Relaxed surfaces of Si4Ti3GeAl (I41/amd)

Miller indices refer to the conventional cell with roughly a = 3.6 Å, c = 81.5 Å. A slab's termination, or an adsorbate's site, needn't be the most stable one. Unless it was free, the lattice is the bulk crystal's, which may come from another functional.

A (112) slab (20 Al, 20 Ge, 80 Si and 60 Ti atoms), relaxed in r2SCAN:
180
Lattice="5.0778 0 0 0 41.1083 0 0 0 27.3704" pbc="T T F"
Si 3.64 24.76 7.49
Si 0.136 4.109 7.643
Ti 1.106 25.136 7.717
Si 2.63 41.047 7.761
Si 0.083 41.091 7.771
Ti 2.667 4.455 7.857
Si 2.499 9.347 7.876
Si 1.323 30.108 7.869
Ti 5.047 8.963 8.073
Ge 2.584 13.43 8.087
Ti 3.852 29.668 8.05
Al 0.052 13.739 8.198
Ge 1.283 34.22 8.194
Si 2.422 17.808 8.319
Al 3.82 34.395 8.302
Ge 3.897 6.653 8.517
Ge 4.984 27.315 8.48
Si 1.38 38.544 8.513
Ti 4.956 18.377 8.594
Si 4.942 23.037 8.586
Si 3.912 2.314 8.677
Ti 2.436 22.591 8.843
Al 2.452 27.345 8.778
Ti 3.953 39.089 8.779
Ti 1.371 1.835 8.949
Al 1.356 6.676 8.902
Si 3.777 11.06 9.06
Si 0.033 31.774 9.083
Ti 1.248 11.408 9.329
Si 1.127 16.069 9.265
Ti 2.566 32.099 9.371
Si 2.701 36.746 9.396
Ti 3.663 15.67 9.517
Si 1.154 20.404 9.622
Si 3.679 20.407 9.692
Ti 0.163 36.352 9.653
Si 1.123 24.588 10.134
Ti 3.701 25.065 10.117
Si 0.12 40.933 10.179
Si 2.656 40.922 10.164
Si 2.685 3.919 10.265
Ti 0.12 4.412 10.259
Ti 1.272 29.439 10.417
Ti 2.54 8.808 10.456
Si 5.045 9.307 10.518
Si 3.848 29.953 10.499
Al 2.457 13.483 10.678
Ge 4.996 13.455 10.703
Al 1.345 34.121 10.78
Ge 3.883 34.111 10.81
Si 4.996 17.583 10.911
Ti 2.428 18.295 10.952
Si 3.888 38.186 11.116
Ti 4.974 22.332 11.185
Ti 1.369 38.882 11.212
Si 2.432 22.956 11.295
Al 5.009 27.186 11.305
Ti 3.926 1.741 11.435
Al 3.862 6.555 11.382
Ge 2.474 27.17 11.382
Si 1.376 2.34 11.481
Ge 1.32 6.554 11.49
Ti 3.762 11.302 11.823
Si 1.241 10.826 11.853
Si 2.566 31.424 11.873
Ti 0.046 31.913 11.858
Ti 1.178 15.516 12.014
Si 3.703 15.966 12.071
Si 1.154 20.241 12.209
Si 3.7 20.243 12.22
Ti 2.635 36.116 12.183
Si 0.11 36.562 12.234
Si 3.708 24.521 12.619
Ti 1.176 24.977 12.637
Si 0.112 40.782 12.647
Si 2.652 40.781 12.641
Si 0.103 3.922 12.781
Ti 2.634 4.383 12.785
Ti 3.789 29.162 12.943
Ti 0.021 8.58 12.976
Si 2.54 9.116 13.011
Si 1.266 29.688 12.988
Ge 2.477 13.34 13.307
Al 5.015 13.34 13.278
Si 2.432 17.518 13.401
Ti 4.969 18.171 13.427
Ge 1.332 33.901 13.399
Al 3.871 33.899 13.379
Si 1.371 38.063 13.642
Ti 2.428 22.16 13.683
Si 4.976 22.815 13.728
Ti 3.919 38.719 13.687
Ti 1.379 1.6 13.943
Si 3.915 2.252 13.969
Al 2.476 26.98 13.991
Ge 5.015 26.977 13.971
Al 1.333 6.43 14.092
Ge 3.871 6.431 14.063
Si 3.807 10.654 14.359
Ti 1.249 11.191 14.394
Si 0.003 31.19 14.382
Ti 2.558 31.717 14.428
Ti 3.714 15.387 14.585
Si 1.167 15.848 14.589
Si 1.158 20.096 14.723
Si 3.695 20.098 14.729
Ti 0.093 35.901 14.733
Si 2.64 36.357 14.751
Si 1.16 24.317 15.136
Ti 3.712 24.762 15.188
Si 0.115 40.638 15.162
Si 2.648 40.636 15.151
Si 2.644 3.804 15.299
Ti 0.091 4.254 15.357
Ti 2.585 8.468 15.547
Si 0.029 8.944 15.517
Ti 1.224 28.966 15.512
Si 3.782 29.454 15.497
Ge 5.027 13.216 15.88
Si 4.972 17.43 15.889
Ti 2.422 18.029 15.936
Al 2.485 13.215 15.989
Ge 3.873 33.708 15.988
Al 1.338 33.693 16.065
Si 3.915 37.922 16.076
Ti 4.978 21.996 16.159
Ti 1.373 38.546 16.186
Si 2.46 22.692 16.255
Ti 3.92 1.476 16.419
Si 1.352 2.187 16.46
Ge 2.464 26.767 16.561
Al 5.002 26.758 16.59
Ge 1.351 6.315 16.667
Al 3.89 6.287 16.693
Si 1.302 10.464 16.853
Ti 3.807 10.962 16.914
Si 2.499 30.925 16.872
Ti 5.075 31.439 16.954
Ti 1.15 15.358 17.111
Si 3.662 15.851 17.105
Si 1.149 19.945 17.191
Si 3.691 19.956 17.207
Si 0.147 36.29 17.236
Ti 2.646 35.813 17.253
Ti 1.106 24.526 17.718
Si 0.116 40.474 17.748
Si 2.669 40.472 17.678
Ti 2.684 4.1 17.854
Ti 0.022 8.362 18.041
Si 3.646 24.133 17.974
Ti 3.781 28.779 17.999
Si 0.143 3.701 18.105
Si 2.571 8.71 18.31
Si 1.237 29.105 18.287
Ti 4.977 17.935 18.422
Al 4.992 13.094 18.468
Ti 3.911 38.288 18.528
Ti 2.394 21.789 18.591
Al 3.895 33.533 18.593
Si 2.435 17.457 18.694
Ti 1.391 1.393 18.776
Si 1.405 37.842 18.784
Ge 2.45 13.117 18.853
Si 4.967 22.334 18.857
Ge 1.364 33.563 18.891
Si 3.926 1.963 19.051
Al 2.527 26.483 19.069
Al 1.218 6.031 19.172
Ge 5.064 26.658 19.176
Ge 3.764 6.34 19.283
Ti 1.3 10.807 19.298
Ti 2.495 31.21 19.32
Si 3.849 10.423 19.494
Ti 3.681 15.315 19.513
Si 5.024 30.77 19.502
Si 1.187 19.787 19.6
Si 3.718 19.831 19.61
Si 1.133 15.661 19.727
Ti 0.163 35.742 19.654
Si 2.708 36.119 19.88

A (001) slab with H added as an adsorbate (16 Al, 16 Ge, 1 H, 64 Si and 48 Ti atoms), relaxed in r2SCAN with the first 72 atoms held:
145
Lattice="7.1811 0 0 0 7.1811 0 0 0 53.6318" pbc="T T F"
Ge 1.795 1.795 6.008
Ge 5.386 1.795 6.008
Ge 1.795 5.386 6.008
Ge 5.386 5.386 6.008
Al 0 0 6.178
Al 3.591 0 6.178
Al 0 3.591 6.178
Al 3.591 3.591 6.178
Ti 0 1.795 8.234
Ti 3.591 1.795 8.234
Ti 0 5.386 8.234
Ti 3.591 5.386 8.234
Si 1.795 0 8.659
Si 5.386 0 8.659
Si 1.795 3.591 8.659
Si 5.386 3.591 8.659
Si 1.795 1.795 10.293
Si 5.386 1.795 10.293
Si 1.795 5.386 10.293
Si 5.386 5.386 10.293
Ti 0 0 10.94
Ti 3.591 0 10.94
Ti 0 3.591 10.94
Ti 3.591 3.591 10.94
Si 1.795 0 12.916
Si 5.386 0 12.916
Si 0 1.795 12.916
Si 3.591 1.795 12.916
Si 1.795 3.591 12.916
Si 5.386 3.591 12.916
Si 0 5.386 12.916
Si 3.591 5.386 12.916
Ti 1.795 1.795 14.891
Ti 5.386 1.795 14.891
Ti 1.795 5.386 14.891
Ti 5.386 5.386 14.891
Si 0 0 15.538
Si 3.591 0 15.538
Si 0 3.591 15.538
Si 3.591 3.591 15.538
Si 1.795 0 17.139
Si 5.386 0 17.139
Si 1.795 3.591 17.139
Si 5.386 3.591 17.139
Ti 0 1.795 17.614
Ti 3.591 1.795 17.614
Ti 0 5.386 17.614
Ti 3.591 5.386 17.614
Ge 0 0 19.731
Ge 3.591 0 19.731
Al 1.795 1.795 19.73
Al 5.386 1.795 19.73
Ge 0 3.591 19.731
Ge 3.591 3.591 19.731
Al 1.795 5.386 19.73
Al 5.386 5.386 19.73
Ti 1.795 0 21.829
Ti 5.386 0 21.829
Ti 1.795 3.591 21.829
Ti 5.386 3.591 21.829
Si 0 1.795 22.369
Si 3.591 1.795 22.369
Si 0 5.386 22.369
Si 3.591 5.386 22.369
Si 0 0 23.977
Si 3.591 0 23.977
Si 0 3.591 23.977
Si 3.591 3.591 23.977
Ti 1.795 1.795 24.517
Ti 5.386 1.795 24.517
Ti 1.795 5.386 24.517
Ti 5.386 5.386 24.517
Al 1.795 0 26.618
Al 5.386 0 26.618
Ge 0 1.795 26.615
Ge 3.591 1.795 26.615
Al 1.795 3.591 26.618
Al 5.386 3.591 26.618
Ge 0 5.386 26.615
Ge 3.59 5.386 26.615
Ti 0 0 28.737
Ti 3.591 0 28.737
Ti 0 3.591 28.737
Ti 3.591 3.591 28.737
Si 1.795 1.795 29.211
Si 5.386 1.795 29.211
Si 1.795 5.386 29.211
Si 5.386 5.386 29.211
Si 0 1.795 30.81
Si 3.591 1.795 30.81
Si 0 5.386 30.81
Si 3.591 5.386 30.81
Ti 1.795 0 31.46
Ti 5.386 0 31.46
Ti 1.795 3.591 31.46
Ti 5.386 3.591 31.46
Si 0 0 33.434
Si 3.591 0 33.434
Si 1.795 1.795 33.435
Si 5.386 1.795 33.436
Si 0 3.591 33.434
Si 3.591 3.591 33.434
Si 1.795 5.386 33.435
Si 5.386 5.386 33.436
Ti 0 1.795 35.413
Ti 3.59 1.795 35.413
Ti 0 5.386 35.413
Ti 3.591 5.386 35.413
Si 1.795 0 36.058
Si 5.386 0.001 36.057
Si 1.795 3.591 36.058
Si 5.386 3.59 36.057
Si 1.795 1.795 37.656
Si 5.386 1.795 37.659
Si 1.795 5.386 37.658
Si 5.386 5.386 37.654
Ti 0 0 38.136
Ti 3.591 0 38.136
Ti 0 3.591 38.136
Ti 3.591 3.591 38.136
Ge 5.386 0.009 40.249
Ge 1.795 3.595 40.243
Ge 5.386 3.582 40.249
Ge 1.795 7.176 40.243
Al 0.006 1.795 40.251
Al 3.585 1.795 40.251
Al 3.602 5.386 40.251
Al 7.17 5.386 40.251
Ti 1.795 1.795 42.382
Ti 5.386 1.795 42.374
Ti 1.795 5.386 42.35
Ti 5.386 5.386 42.394
Si 3.602 0.004 42.878
Si 7.169 0.004 42.878
Si 3.602 3.586 42.878
Si 7.169 3.586 42.878
Si 1.795 3.658 44.524
Si 1.795 7.114 44.524
Si 5.386 0.033 44.628
Si 5.386 3.558 44.628
Ti 3.595 5.386 44.819
Ti 7.176 5.386 44.819
Ti 0.089 1.795 44.896
Ti 3.502 1.795 44.896
H 1.795 1.795 45.857

A (001) slab with H added as an adsorbate (16 Al, 16 Ge, 1 H, 64 Si and 48 Ti atoms), relaxed in r2SCAN with the first 72 atoms held:
145
Lattice="7.1811 0 0 0 7.1811 0 0 0 53.6318" pbc="T T F"
Ge 1.795 1.795 6.008
Ge 5.386 1.795 6.008
Ge 1.795 5.386 6.008
Ge 5.386 5.386 6.008
Al 0 0 6.178
Al 3.591 0 6.178
Al 0 3.591 6.178
Al 3.591 3.591 6.178
Ti 0 1.795 8.234
Ti 3.591 1.795 8.234
Ti 0 5.386 8.234
Ti 3.591 5.386 8.234
Si 1.795 0 8.659
Si 5.386 0 8.659
Si 1.795 3.591 8.659
Si 5.386 3.591 8.659
Si 1.795 1.795 10.293
Si 5.386 1.795 10.293
Si 1.795 5.386 10.293
Si 5.386 5.386 10.293
Ti 0 0 10.94
Ti 3.591 0 10.94
Ti 0 3.591 10.94
Ti 3.591 3.591 10.94
Si 1.795 0 12.916
Si 5.386 0 12.916
Si 0 1.795 12.916
Si 3.591 1.795 12.916
Si 1.795 3.591 12.916
Si 5.386 3.591 12.916
Si 0 5.386 12.916
Si 3.591 5.386 12.916
Ti 1.795 1.795 14.891
Ti 5.386 1.795 14.891
Ti 1.795 5.386 14.891
Ti 5.386 5.386 14.891
Si 0 0 15.538
Si 3.591 0 15.538
Si 0 3.591 15.538
Si 3.591 3.591 15.538
Si 1.795 0 17.139
Si 5.386 0 17.139
Si 1.795 3.591 17.139
Si 5.386 3.591 17.139
Ti 0 1.795 17.614
Ti 3.591 1.795 17.614
Ti 0 5.386 17.614
Ti 3.591 5.386 17.614
Ge 0 0 19.731
Ge 3.591 0 19.731
Al 1.795 1.795 19.73
Al 5.386 1.795 19.73
Ge 0 3.591 19.731
Ge 3.591 3.591 19.731
Al 1.795 5.386 19.73
Al 5.386 5.386 19.73
Ti 1.795 0 21.829
Ti 5.386 0 21.829
Ti 1.795 3.591 21.829
Ti 5.386 3.591 21.829
Si 0 1.795 22.369
Si 3.591 1.795 22.369
Si 0 5.386 22.369
Si 3.591 5.386 22.369
Si 0 0 23.977
Si 3.591 0 23.977
Si 0 3.591 23.977
Si 3.591 3.591 23.977
Ti 1.795 1.795 24.517
Ti 5.386 1.795 24.517
Ti 1.795 5.386 24.517
Ti 5.386 5.386 24.517
Al 1.796 0 26.617
Al 5.386 0 26.617
Ge 0 1.795 26.614
Ge 3.591 1.795 26.614
Al 1.795 3.59 26.617
Al 5.386 3.59 26.617
Ge 0 5.386 26.614
Ge 3.591 5.385 26.614
Ti 0 3.59 28.735
Ti 3.591 3.59 28.735
Ti 0 7.18 28.735
Ti 3.591 7.18 28.735
Si 1.796 1.794 29.209
Si 5.386 1.794 29.209
Si 1.796 5.385 29.209
Si 5.386 5.385 29.209
Si 0 1.794 30.808
Si 3.591 1.794 30.808
Si 0 5.385 30.808
Si 3.591 5.385 30.808
Ti 1.796 3.589 31.457
Ti 5.386 3.589 31.457
Ti 1.796 7.18 31.457
Ti 5.386 7.18 31.457
Si 1.796 1.793 33.432
Si 5.386 1.794 33.432
Si 0.001 3.588 33.432
Si 3.591 3.589 33.431
Si 1.795 5.385 33.432
Si 5.387 5.384 33.432
Si 0 7.18 33.432
Si 3.591 7.179 33.432
Ti 0.001 1.793 35.409
Ti 3.591 1.793 35.411
Ti 0.001 5.384 35.409
Ti 3.591 5.384 35.411
Si 1.796 3.588 36.053
Si 5.386 3.589 36.053
Si 1.795 7.179 36.054
Si 5.387 7.179 36.054
Si 1.797 1.794 37.653
Si 5.386 1.794 37.653
Si 1.797 5.383 37.653
Si 5.386 5.383 37.653
Ti 0.001 3.589 38.127
Ti 3.591 3.588 38.135
Ti 0.001 7.179 38.133
Ti 3.591 7.179 38.14
Al 3.592 1.79 40.244
Al 3.592 5.386 40.244
Ge 1.787 7.179 40.231
Ge 5.396 7.179 40.23
Al 0.001 1.805 40.254
Ge 1.803 3.588 40.252
Ge 5.379 3.588 40.253
Al 0.001 5.372 40.254
Ti 1.784 1.808 42.371
Ti 5.4 1.805 42.371
Ti 1.785 5.369 42.371
Ti 5.399 5.37 42.371
Si 3.592 7.179 42.752
Si 3.594 3.588 42.908
Si 0.002 7.178 42.873
Si -0.001 3.588 42.953
Si 1.86 7.178 44.431
Si 5.326 7.178 44.43
Si 1.758 3.587 44.659
Si 5.427 3.588 44.665
Ti 3.594 1.798 44.79
Ti 3.594 5.376 44.791
Ti 0.003 1.644 44.987
Ti 0.004 5.531 44.985
H 0.002 7.178 46.024

A (001) slab with H added as an adsorbate (16 Al, 16 Ge, 1 H, 64 Si and 48 Ti atoms), relaxed in r2SCAN with the first 72 atoms held:
145
Lattice="7.1811 0 0 0 7.1811 0 0 0 53.6318" pbc="T T F"
Ge 1.795 1.795 6.008
Ge 5.386 1.795 6.008
Ge 1.795 5.386 6.008
Ge 5.386 5.386 6.008
Al 0 0 6.178
Al 3.591 0 6.178
Al 0 3.591 6.178
Al 3.591 3.591 6.178
Ti 0 1.795 8.234
Ti 3.591 1.795 8.234
Ti 0 5.386 8.234
Ti 3.591 5.386 8.234
Si 1.795 0 8.659
Si 5.386 0 8.659
Si 1.795 3.591 8.659
Si 5.386 3.591 8.659
Si 1.795 1.795 10.293
Si 5.386 1.795 10.293
Si 1.795 5.386 10.293
Si 5.386 5.386 10.293
Ti 0 0 10.94
Ti 3.591 0 10.94
Ti 0 3.591 10.94
Ti 3.591 3.591 10.94
Si 1.795 0 12.916
Si 5.386 0 12.916
Si 0 1.795 12.916
Si 3.591 1.795 12.916
Si 1.795 3.591 12.916
Si 5.386 3.591 12.916
Si 0 5.386 12.916
Si 3.591 5.386 12.916
Ti 1.795 1.795 14.891
Ti 5.386 1.795 14.891
Ti 1.795 5.386 14.891
Ti 5.386 5.386 14.891
Si 0 0 15.538
Si 3.591 0 15.538
Si 0 3.591 15.538
Si 3.591 3.591 15.538
Si 1.795 0 17.139
Si 5.386 0 17.139
Si 1.795 3.591 17.139
Si 5.386 3.591 17.139
Ti 0 1.795 17.614
Ti 3.591 1.795 17.614
Ti 0 5.386 17.614
Ti 3.591 5.386 17.614
Ge 0 0 19.731
Ge 3.591 0 19.731
Al 1.795 1.795 19.73
Al 5.386 1.795 19.73
Ge 0 3.591 19.731
Ge 3.591 3.591 19.731
Al 1.795 5.386 19.73
Al 5.386 5.386 19.73
Ti 1.795 0 21.829
Ti 5.386 0 21.829
Ti 1.795 3.591 21.829
Ti 5.386 3.591 21.829
Si 0 1.795 22.369
Si 3.591 1.795 22.369
Si 0 5.386 22.369
Si 3.591 5.386 22.369
Si 0 0 23.977
Si 3.591 0 23.977
Si 0 3.591 23.977
Si 3.591 3.591 23.977
Ti 1.795 1.795 24.517
Ti 5.386 1.795 24.517
Ti 1.795 5.386 24.517
Ti 5.386 5.386 24.517
Al 1.795 0 26.617
Al 5.386 0 26.617
Ge 0 1.795 26.615
Ge 3.591 1.795 26.615
Al 1.795 3.591 26.617
Al 5.386 3.591 26.617
Ge 0 5.386 26.615
Ge 3.591 5.386 26.615
Ti 0 0 28.735
Ti 3.591 0 28.735
Ti 0 3.59 28.735
Ti 3.591 3.591 28.735
Si 1.795 1.795 29.209
Si 5.386 1.795 29.209
Si 1.795 5.386 29.209
Si 5.386 5.386 29.209
Si 0 1.795 30.809
Si 3.591 1.795 30.809
Si 0 5.386 30.809
Si 3.591 5.386 30.809
Ti 1.795 0 31.458
Ti 5.386 0 31.458
Ti 1.795 3.591 31.458
Ti 5.386 3.591 31.458
Si 0 0 33.433
Si 3.591 0 33.432
Si 1.795 1.795 33.434
Si 5.386 1.795 33.434
Si 0 3.59 33.433
Si 3.591 3.591 33.432
Si 1.794 5.386 33.433
Si 5.387 5.386 33.433
Ti 0 1.795 35.412
Ti 3.591 1.795 35.413
Ti 0 5.386 35.411
Ti 3.591 5.386 35.411
Si 1.795 0.001 36.053
Si 5.386 0.001 36.053
Si 1.795 3.59 36.053
Si 5.386 3.59 36.053
Si 1.795 1.795 37.654
Si 5.387 1.795 37.654
Si 1.796 5.386 37.65
Si 5.385 5.386 37.65
Ti 0 3.594 38.133
Ti 3.591 3.593 38.138
Ti 0 7.178 38.133
Ti 3.591 7.178 38.138
Ge 1.794 0.003 40.237
Ge 5.387 0.003 40.237
Al 0 1.795 40.249
Al 3.591 1.795 40.245
Ge 1.794 3.588 40.237
Ge 5.387 3.588 40.237
Al 0 5.386 40.256
Al 3.591 5.386 40.254
Ti 1.792 1.795 42.36
Ti 5.389 1.795 42.36
Ti 1.787 5.386 42.385
Ti 5.394 5.386 42.385
Si 3.591 3.593 42.843
Si 3.591 7.178 42.843
Si 0 0.011 42.874
Si 0 3.58 42.874
Si 1.793 3.593 44.545
Si 5.388 3.593 44.545
Si 1.793 7.178 44.545
Si 5.388 7.178 44.545
Ti 3.591 1.795 44.778
Ti 0 5.386 44.846
Ti 3.591 5.386 44.786
Ti 0 1.795 45.034
H 0 1.795 46.781
